Relaxed structures from a DFT study of one Ru atom on free-standing monolayer 1H-MoSe2 with a vacancy of one Mo and three of its Se neighbours (cut from the upper face)

They can include metastable forms and reference structures, such as a clean host or a free molecule. Learned potentials proposed many of the starting structures, and made any amorphous part.

A slab (Mo26RuSe51, net moment 2 μB), relaxed in r2SCAN+rVV10:
78
Lattice="14.8664 8.5831 0 -14.8664 8.5831 0 0 0 17" pbc="T T F"
Se -13.266 7.659 6.742
Se -0.025 1.837 6.802
Se -3.33 1.923 6.803
Se 3.283 1.928 6.811
Se -1.685 4.797 6.844
Se -9.903 7.647 6.837
Se 9.87 7.645 6.844
Se 13.264 7.686 6.801
Se 3.293 13.337 6.837
Se -0.028 13.359 6.811
Se -8.255 4.767 6.923
Se -4.967 4.768 6.937
Se 1.644 4.778 6.859
Se 8.223 4.771 6.936
Se -6.616 7.642 6.948
Se -0.019 7.661 6.936
Se -8.296 10.509 6.945
Se -1.659 10.519 6.949
Se 1.618 10.513 6.945
Se 4.941 10.492 6.948
Se 8.254 10.501 6.937
Se -3.316 13.354 6.859
Se 4.928 4.761 6.95
Se 3.281 7.642 6.956
Se 6.579 7.633 6.953
Se -3.32 7.653 6.953
Se -4.977 10.505 6.955
Ru -14.811 8.55 8.347
Mo -1.61 2.836 8.4
Mo 1.557 2.799 8.415
Mo -11.661 8.556 8.388
Mo 11.607 8.561 8.4
Mo -1.644 14.418 8.414
Mo 1.626 14.405 8.388
Mo -0.022 5.691 8.535
Mo -9.96 5.751 8.519
Mo 9.928 5.757 8.535
Mo -4.917 2.84 8.567
Mo 4.871 2.833 8.582
Mo -6.62 5.725 8.595
Mo -3.302 5.711 8.577
Mo 3.264 5.703 8.586
Mo 6.581 5.722 8.606
Mo -8.308 8.592 8.574
Mo -4.973 8.598 8.614
Mo -1.664 8.607 8.606
Mo 1.626 8.604 8.605
Mo 4.934 8.592 8.614
Mo 8.27 8.589 8.577
Mo -6.638 11.457 8.605
Mo -3.307 11.489 8.585
Mo -0.017 11.531 8.581
Mo 3.273 11.483 8.574
Mo 6.599 11.454 8.595
Se -3.093 1.787 10.138
Se 3.033 1.757 10.146
Se -10.074 7.653 10.15
Se 3.202 13.482 10.15
Se -0.004 13.661 10.146
Se 1.571 4.639 10.163
Se -4.942 4.741 10.238
Se -1.617 4.652 10.169
Se 4.901 4.737 10.249
Se -8.317 4.802 10.221
Se 8.281 4.803 10.233
Se -0.019 7.594 10.233
Se 10.03 7.659 10.168
Se -8.329 10.487 10.245
Se 8.291 10.493 10.238
Se -1.652 10.554 10.249
Se 1.62 10.553 10.245
Se -3.231 13.486 10.163
Se -6.654 7.639 10.251
Se -3.309 7.618 10.255
Se 3.269 7.617 10.258
Se 6.615 7.641 10.255
Se -4.962 10.528 10.257
Se 4.925 10.527 10.251

A slab (Mo26RuSe51), relaxed in r2SCAN+rVV10:
78
Lattice="14.8664 8.5831 0 -14.8664 8.5831 0 0 0 17" pbc="T T F"
Se -3.191 1.895 6.814
Se -4.954 4.738 6.82
Se 4.899 4.7 6.8
Se -6.649 7.602 6.818
Se -3.297 7.581 6.812
Se -0.001 7.553 6.845
Se 3.279 7.574 6.818
Se 6.608 7.611 6.779
Se 9.988 7.658 6.756
Se -8.328 10.443 6.8
Se -4.952 10.467 6.779
Se -1.632 10.476 6.804
Se 1.645 10.474 6.82
Se 4.936 10.487 6.812
Se 8.276 10.482 6.803
Se -6.601 13.333 6.76
Se -3.221 13.37 6.756
Se 0.065 13.422 6.814
Se 6.56 13.356 6.845
Se 1.586 4.602 6.904
Se -1.599 4.651 6.869
Se -10.07 7.622 6.904
Se -11.843 10.307 6.908
Se 3.248 13.422 6.869
Se -1.304 16.391 6.996
Mo 6.601 5.687 8.419
Mo -4.963 8.562 8.45
Mo 4.953 8.554 8.449
Mo 8.293 8.553 8.432
Mo 11.645 8.56 8.413
Mo -6.622 11.423 8.419
Mo -3.293 11.456 8.432
Mo -4.907 14.311 8.395
Mo -1.612 14.355 8.413
Mo -0.006 5.65 8.533
Mo -6.617 5.695 8.479
Mo -3.298 5.673 8.482
Mo 3.281 5.662 8.485
Mo -8.304 8.561 8.485
Mo -1.655 8.559 8.468
Mo 1.643 8.555 8.479
Ru -14.52 8.762 8.496
Mo -9.984 11.38 8.468
Mo 3.283 11.44 8.483
Mo 6.604 11.421 8.468
Mo 9.942 11.405 8.467
Mo 0.001 11.457 8.467
Mo 4.909 14.303 8.533
Mo -1.584 2.78 8.569
Mo 1.556 2.756 8.643
Mo -11.684 8.52 8.643
Mo 1.635 14.371 8.569
Se -4.957 4.725 10.129
Se 4.965 4.725 10.098
Se -6.613 7.618 10.12
Se -3.316 7.609 10.117
Se -0.011 7.61 10.143
Se 3.31 7.597 10.12
Se 6.629 7.591 10.081
Se 9.995 7.597 10.07
Se 8.273 10.446 10.105
Se 11.592 10.381 10.135
Se -8.273 10.488 10.098
Se -4.958 10.495 10.081
Se -1.665 10.491 10.105
Se 1.632 10.478 10.129
Se 4.951 10.457 10.117
Se -6.579 13.345 10.053
Se 6.604 13.318 10.143
Se -3.27 13.407 10.07
Se -0.061 13.398 10.136
Se -0.064 1.765 10.236
Se -1.68 4.706 10.181
Se 1.657 4.732 10.212
Se -9.921 7.62 10.212
Se -11.57 10.464 10.244
Se 3.256 13.325 10.182
Se 1.515 16.195 10.236

A slab (Mo26RuSe51, net moment 2 μB), relaxed in r2SCAN+rVV10:
78
Lattice="14.8664 8.5831 0 -14.8664 8.5831 0 0 0 17" pbc="T T F"
Se -1.661 4.855 6.748
Se 9.831 7.594 6.748
Se -3.337 1.927 6.774
Se 0.043 1.78 6.941
Se -4.975 4.745 6.922
Se 1.682 4.743 6.853
Se 4.957 4.754 6.908
Se -9.947 7.63 6.926
Se -6.61 7.611 6.935
Se -3.318 7.648 6.902
Se 0.015 7.649 6.892
Se 3.311 7.629 6.913
Se 6.584 7.632 6.902
Se -11.554 10.466 6.858
Se -8.258 10.474 6.924
Se -4.952 10.484 6.913
Se -1.639 10.496 6.908
Se 1.666 10.498 6.924
Se 4.969 10.501 6.935
Se 8.27 10.519 6.923
Se -6.617 13.329 6.893
Se -3.267 13.337 6.853
Se 0.026 13.356 6.858
Se 3.285 13.382 6.927
Se -1.52 16.238 6.941
Se -8.285 4.783 6.969
Mo -1.608 2.967 8.36
Mo 11.492 8.493 8.36
Mo -4.881 2.818 8.548
Mo 1.657 2.844 8.474
Mo -3.285 5.711 8.527
Mo -0.002 5.689 8.498
Mo 9.939 5.74 8.498
Mo 8.278 8.573 8.527
Mo -1.634 14.308 8.475
Mo 4.941 2.852 8.568
Mo -6.599 5.714 8.603
Mo 3.292 5.707 8.558
Mo 6.61 5.721 8.554
Mo -9.966 5.754 8.609
Mo -8.262 8.57 8.584
Mo -4.955 8.583 8.581
Mo -1.65 8.581 8.554
Mo 1.66 8.581 8.567
Mo 4.955 8.583 8.581
Mo -11.563 8.657 8.558
Mo -6.602 11.438 8.567
Mo 6.618 11.441 8.603
Mo -3.297 11.461 8.558
Mo 0.001 11.461 8.568
Mo 3.314 11.453 8.584
Mo 1.588 14.269 8.558
Ru -0.913 0.527 8.802
Se -13.752 7.94 9.249
Se -2.924 1.688 10.117
Se -1.616 4.708 10.146
Se 9.981 7.629 10.146
Se 3.216 1.923 10.231
Se -4.896 4.719 10.214
Se 1.602 4.7 10.179
Se 4.955 4.765 10.215
Se 8.295 4.788 10.188
Se -3.29 7.605 10.211
Se 0.002 7.588 10.188
Se 3.297 7.607 10.228
Se 6.635 7.63 10.211
Se -9.981 7.69 10.243
Se -8.264 10.493 10.225
Se -4.939 10.507 10.228
Se -1.65 10.492 10.215
Se 1.648 10.493 10.225
Se 8.332 10.464 10.213
Se -3.27 13.428 10.179
Se -0.057 13.42 10.231
Se 3.216 13.382 10.243
Se -8.279 4.78 10.252
Se -6.601 7.629 10.251
Se 4.959 10.486 10.252

A slab (Mo26RuSe51), relaxed in r2SCAN+rVV10:
78
Lattice="14.8664 8.5831 0 -14.8664 8.5831 0 0 0 17" pbc="T T F"
Se -3.372 13.314 6.731
Se 3.37 13.314 6.731
Se -9.901 7.678 6.826
Se 9.899 7.678 6.826
Se -0.001 13.366 6.772
Se -3.237 1.942 6.877
Se 3.236 1.942 6.877
Se -1.605 4.718 6.948
Se 1.603 4.718 6.948
Se -8.22 4.775 6.871
Se -4.921 4.778 6.915
Se 4.92 4.778 6.915
Se 8.218 4.775 6.871
Se -6.588 7.642 6.902
Se -3.269 7.631 6.944
Se 3.267 7.631 6.944
Se 6.586 7.642 6.902
Se -13.278 7.757 6.87
Se 13.276 7.756 6.87
Se -8.278 10.505 6.891
Se -4.954 10.478 6.895
Se -1.614 10.504 6.922
Se 1.612 10.504 6.922
Se 4.952 10.478 6.895
Se 8.276 10.505 6.89
Se -0.001 7.609 6.981
Mo -1.787 14.362 8.331
Mo 1.784 14.362 8.331
Mo -11.574 8.568 8.45
Mo 11.572 8.568 8.449
Mo -9.928 5.746 8.471
Mo 9.926 5.746 8.471
Mo -8.272 8.588 8.54
Mo 8.27 8.588 8.54
Mo -6.612 11.454 8.536
Mo -3.293 11.491 8.517
Mo 3.291 11.491 8.517
Mo 6.61 11.454 8.536
Mo -0.001 11.571 8.535
Mo -1.648 2.801 8.595
Mo 1.646 2.801 8.595
Mo -4.936 2.855 8.555
Mo 4.934 2.856 8.555
Mo -6.593 5.733 8.553
Mo -3.277 5.711 8.591
Mo -0.001 5.672 8.63
Mo 3.275 5.711 8.591
Mo 6.591 5.733 8.553
Mo -4.946 8.59 8.574
Mo -1.642 8.613 8.611
Mo 1.64 8.613 8.611
Mo 4.944 8.59 8.574
Ru -0.001 16.28 8.712
Se -0.001 1.373 9.791
Se -3.269 13.454 10.122
Se 3.267 13.454 10.122
Se -0.001 13.998 10.08
Se -8.29 4.796 10.168
Se -4.953 4.756 10.221
Se 4.951 4.756 10.221
Se 8.288 4.796 10.168
Se -9.988 7.616 10.161
Se -6.625 7.64 10.213
Se -3.302 7.638 10.249
Se 3.3 7.638 10.249
Se 6.623 7.64 10.213
Se 9.986 7.616 10.161
Se -11.588 10.387 10.211
Se 11.586 10.387 10.211
Se -8.263 10.496 10.2
Se -4.938 10.531 10.195
Se 4.936 10.531 10.195
Se 8.261 10.496 10.2
Se -1.633 10.606 10.21
Se 1.631 10.606 10.21
Se -1.661 4.671 10.262
Se 1.659 4.671 10.262
Se -0.001 7.63 10.269

A slab (Mo26RuSe51), relaxed in r2SCAN+rVV10:
78
Lattice="14.8664 8.5831 0 -14.8664 8.5831 0 0 0 17" pbc="T T F"
Se -1.801 16.105 6.627
Se 9.849 7.634 6.79
Se -3.309 13.278 6.805
Se 0.017 13.302 6.782
Se 3.302 13.349 6.847
Se -3.109 1.898 6.89
Se 3.245 1.928 6.928
Se -8.247 4.782 6.912
Se -4.898 4.762 6.94
Se 4.94 4.756 6.94
Se -6.577 7.622 6.929
Se 6.591 7.623 6.908
Se -9.922 7.688 6.905
Se -8.261 10.476 6.936
Se -4.94 10.461 6.915
Se -1.618 10.454 6.929
Se 1.663 10.464 6.935
Se 4.967 10.473 6.905
Se 8.306 10.498 6.894
Se -6.623 13.328 6.886
Se -1.595 4.748 6.982
Se 1.613 4.672 7.001
Se -3.267 7.609 6.964
Se 0.022 7.58 6.993
Se 3.29 7.595 6.951
Se -13.605 7.967 7.7
Ru -0.756 0.629 7.994
Mo 11.532 8.457 8.406
Mo -1.652 14.31 8.352
Mo 1.62 14.286 8.422
Mo -9.945 5.756 8.537
Mo 8.279 8.574 8.537
Mo -3.282 11.448 8.549
Mo 6.626 11.435 8.549
Mo -4.926 14.319 8.481
Mo -4.893 2.826 8.558
Mo -6.581 5.713 8.578
Mo -3.266 5.707 8.634
Mo 3.3 5.692 8.617
Mo 6.619 5.716 8.567
Mo -8.234 8.564 8.592
Mo -4.933 8.578 8.597
Mo -1.628 8.579 8.622
Mo 1.669 8.577 8.617
Mo 4.959 8.576 8.581
Mo -11.491 8.654 8.593
Mo -9.914 11.435 8.597
Mo -6.586 11.438 8.564
Mo 0.013 11.48 8.557
Mo 3.323 11.457 8.557
Mo 1.65 2.779 8.682
Mo -1.575 2.922 8.686
Mo 0.01 5.672 8.669
Se -0.008 1.588 10.105
Se -3.226 13.446 10.124
Se -0.028 13.548 10.134
Se -4.941 4.715 10.236
Se 4.99 4.76 10.248
Se -9.913 7.614 10.247
Se -6.584 7.61 10.249
Se 6.639 7.63 10.217
Se 9.984 7.602 10.164
Se 11.61 10.353 10.178
Se -8.229 10.489 10.234
Se -4.924 10.516 10.23
Se -1.627 10.537 10.232
Se 1.666 10.537 10.229
Se 4.971 10.505 10.219
Se 8.294 10.481 10.197
Se -6.55 13.368 10.188
Se 3.235 13.422 10.163
Se 6.584 13.354 10.193
Se 1.682 4.691 10.304
Se -3.291 7.638 10.275
Se 0.026 7.63 10.29
Se 3.326 7.62 10.264
Se -11.546 10.453 10.308
Se -1.651 4.768 10.373

A slab (Mo26RuSe51), relaxed in r2SCAN+rVV10:
78
Lattice="14.8664 8.5831 0 -14.8664 8.5831 0 0 0 17" pbc="T T F"
Se -13.288 7.736 6.764
Se -9.933 7.663 6.818
Se 9.929 7.663 6.819
Se 13.286 7.736 6.765
Se -3.29 13.344 6.789
Se -0.001 13.349 6.756
Se 3.286 13.344 6.789
Se -3.215 1.915 6.865
Se 3.212 1.916 6.864
Se -1.603 4.69 6.931
Se 1.6 4.691 6.931
Se -8.253 4.766 6.858
Se -4.931 4.758 6.896
Se 4.928 4.758 6.895
Se 8.249 4.766 6.858
Se -6.601 7.629 6.884
Se -3.28 7.608 6.92
Se -0.001 7.587 6.948
Se 3.277 7.608 6.92
Se 6.598 7.629 6.884
Se -8.279 10.492 6.872
Se -4.945 10.479 6.88
Se -1.63 10.483 6.903
Se 1.627 10.483 6.903
Se 4.942 10.479 6.881
Se 8.276 10.492 6.872
Mo -11.649 8.544 8.431
Mo 11.645 8.544 8.431
Mo -1.629 14.419 8.357
Mo 1.626 14.42 8.357
Mo -6.61 5.715 8.533
Mo 6.606 5.715 8.533
Mo -8.287 8.581 8.518
Mo 8.284 8.581 8.518
Mo -9.943 11.416 8.533
Mo -6.608 11.444 8.521
Mo 6.605 11.444 8.522
Mo 9.939 11.416 8.533
Mo -3.284 11.472 8.516
Mo -0.001 11.518 8.533
Mo 3.28 11.473 8.516
Mo -4.916 14.325 8.468
Mo 4.913 14.325 8.468
Ru -0.001 16.755 8.505
Mo -1.61 2.779 8.587
Mo 1.607 2.779 8.586
Mo -3.282 5.686 8.568
Mo -0.002 5.657 8.606
Mo 3.279 5.686 8.568
Mo -4.953 8.579 8.551
Mo -1.645 8.585 8.581
Mo 1.642 8.585 8.582
Mo 4.949 8.579 8.551
Se -0.002 1.494 10.005
Se -10.021 7.621 10.132
Se 10.018 7.621 10.132
Se -3.213 13.471 10.097
Se 3.21 13.471 10.097
Se -0.002 13.666 10.093
Se -4.961 4.737 10.197
Se -1.659 4.665 10.244
Se 1.656 4.665 10.244
Se 4.958 4.737 10.197
Se -6.635 7.627 10.188
Se -3.308 7.616 10.222
Se -0.002 7.611 10.241
Se 3.305 7.616 10.222
Se 6.632 7.626 10.189
Se -11.612 10.378 10.186
Se 11.609 10.378 10.186
Se -8.269 10.483 10.18
Se -4.941 10.518 10.183
Se 4.938 10.518 10.183
Se 8.266 10.483 10.18
Se -1.641 10.552 10.201
Se 1.638 10.552 10.201
Se -6.562 13.369 10.155
Se 6.559 13.369 10.155

A slab (Mo26Se51), relaxed in r2SCAN+rVV10:
77
Lattice="14.8664 8.5831 0 -14.8664 8.5831 0 0 0 17" pbc="T T F"
Se -3.328 1.922 6.771
Se -1.673 4.796 6.804
Se 1.701 4.765 6.846
Se 9.877 7.634 6.803
Se -3.276 13.31 6.846
Se -8.294 4.788 6.934
Se -4.977 4.765 6.905
Se 4.967 4.769 6.9
Se -9.958 7.634 6.91
Se -6.619 7.621 6.911
Se -3.317 7.633 6.89
Se 0.007 7.623 6.889
Se 3.316 7.638 6.899
Se 6.597 7.639 6.89
Se -11.539 10.456 6.858
Se -8.251 10.487 6.903
Se -4.957 10.475 6.899
Se -1.647 10.48 6.901
Se 1.659 10.485 6.903
Se 4.957 10.504 6.911
Se 8.251 10.511 6.905
Se -6.599 13.349 6.889
Se 0.042 13.348 6.858
Se 3.277 13.39 6.91
Se 0.072 1.674 7.261
Se -1.414 16.266 7.262
Mo -1.664 2.887 8.376
Mo 11.534 8.581 8.376
Mo -4.919 2.84 8.536
Mo 1.72 2.908 8.49
Mo -3.298 5.717 8.536
Mo 0.008 5.674 8.509
Mo 6.619 5.733 8.546
Mo -1.656 8.568 8.546
Mo 8.266 8.58 8.536
Mo -1.658 14.221 8.49
Mo -4.91 14.323 8.509
Mo -6.616 5.722 8.575
Mo 3.309 5.731 8.556
Mo -9.967 5.754 8.581
Mo -11.571 8.633 8.565
Mo -8.269 8.581 8.561
Mo -4.96 8.575 8.565
Mo 1.659 8.574 8.554
Mo 4.96 8.591 8.565
Mo -9.908 11.442 8.553
Mo -6.596 11.442 8.554
Mo -3.31 11.435 8.556
Mo 0.003 11.442 8.553
Mo 3.3 11.453 8.561
Mo 6.602 11.452 8.575
Mo 1.604 14.288 8.565
Se -13.674 7.895 9.483
Se -3.12 1.801 10.12
Se -1.627 4.681 10.141
Se 9.999 7.652 10.141
Se 3.249 1.932 10.222
Se -4.932 4.742 10.201
Se 1.632 4.746 10.195
Se -8.287 4.784 10.228
Se 4.97 4.772 10.206
Se 8.299 4.794 10.183
Se -6.616 7.629 10.229
Se -3.298 7.607 10.21
Se -0.002 7.582 10.183
Se 3.307 7.628 10.22
Se 6.629 7.635 10.21
Se -9.974 7.686 10.227
Se -8.255 10.499 10.21
Se -4.953 10.487 10.22
Se -1.648 10.475 10.206
Se 1.647 10.483 10.21
Se 4.951 10.498 10.229
Se 8.294 10.484 10.201
Se -3.295 13.379 10.195
Se -0.048 13.386 10.223
Se 3.223 13.378 10.227
